Relaxed structures from a DFT study of the aqueous equilibrium [HfCl5(H2O)]⁻ + Cl⁻ ⇌ [HfCl6]²⁻ + H2O

They can include metastable forms and fragments. Learned potentials proposed many of the starting structures.

A dissolved species (6 Cl and 1 Hf atoms, charge -2, singlet), relaxed in B3LYP-D4 in a continuum of water:
7
pbc="F F F"
Hf 0 0 0
Cl 1.061 -1.286 -1.862
Cl 2.253 0.798 0.729
Cl -0.223 1.986 -1.498
Cl -2.253 -0.798 -0.728
Cl -1.061 1.286 1.862
Cl 0.223 -1.986 1.497

A dissolved species with 12 outer waters (6 Cl, 24 H, 1 Hf and 12 O atoms, charge -2, singlet), relaxed in B3LYP-D4 in a continuum of water:
43
pbc="F F F"
Hf 2.285 -0.39 -0.809
Cl 3.114 -1.739 -2.732
Cl 4.602 0.073 -0.125
Cl 2.2 1.664 -2.228
Cl -0.053 -0.976 -1.473
Cl 1.441 0.983 1.095
Cl 2.255 -2.44 0.661
O -2.004 1.605 -1.443
H -1.417 0.825 -1.436
H -1.384 2.366 -1.304
O -0.4 -3.948 3.987
H -0.623 -3.781 3.049
H -0.165 -3.052 4.321
O 0.765 -1.746 -5.017
H -0.028 -2.211 -4.71
H 1.402 -1.836 -4.283
O -2.785 1.54 1.263
H -2.601 1.503 0.296
H -2.293 0.776 1.639
O -0.254 3.643 -0.905
H -0.476 3.719 0.056
H 0.593 3.167 -0.945
O -1.152 -0.474 2.331
H -1.196 -1.375 1.934
H -0.357 -0.078 1.922
O 0.221 -1.293 4.676
H 1.15 -1.236 4.356
H -0.309 -0.935 3.93
O -0.911 -3.061 1.332
H -1.493 -3.413 0.641
H -0.041 -2.944 0.904
O -1.154 3.71 1.701
H -1.788 2.952 1.617
H -1.709 4.486 1.87
O -2.267 1.662 -4.268
H -1.346 1.42 -4.52
H -2.248 1.667 -3.287
O 2.842 -1.233 3.664
H 3.119 -0.31 3.551
H 2.722 -1.56 2.752
O 0.372 1.003 -4.93
H 0.474 0.024 -4.991
H 0.894 1.244 -4.143

A dissolved species with 12 outer waters (6 Cl, 24 H, 1 Hf and 12 O atoms, charge -2, singlet), relaxed in B3LYP-D4 in a continuum of water:
43
pbc="F F F"
Hf 2.164 -2.699 -1.212
Cl 4.002 -3.634 -2.546
Cl 3.82 -1.41 0.163
Cl 1.976 -0.741 -2.782
Cl 0.515 -3.994 -2.549
Cl 0.29 -1.631 0.096
Cl 2.275 -4.528 0.459
O 1.42 1.837 -0.686
H 1.381 1.027 -1.224
H 0.488 2.005 -0.392
O -2.378 -2.544 -3.146
H -1.564 -3.072 -3.046
H -2.674 -2.397 -2.22
O -1.086 2.179 0.344
H -1.705 1.654 -0.23
H -0.943 1.639 1.156
O -0.384 0.879 2.708
H 0.58 0.817 2.477
H -0.68 -0.029 2.868
O -1.453 3.16 3.971
H -1.062 2.337 3.607
H -1.747 3.65 3.172
O 1.488 -2.462 3.077
H 1.908 -3.203 2.608
H 1.045 -1.979 2.357
O -2.174 4.395 1.521
H -1.834 3.616 1.011
H -3.133 4.386 1.383
O -2.719 0.794 -1.317
H -2.91 -0.085 -0.93
H -2.159 0.581 -2.102
O -1.217 -0.055 -3.489
H -0.289 -0.209 -3.234
H -1.627 -0.953 -3.457
O 2.194 0.981 1.859
H 1.981 1.314 0.954
H 2.614 0.121 1.687
O -2.897 -1.908 -0.476
H -1.992 -2.021 -0.13
H -3.475 -2.377 0.146
O 4.303 1.752 -0.92
H 4.293 0.803 -0.705
H 3.366 2.007 -0.832
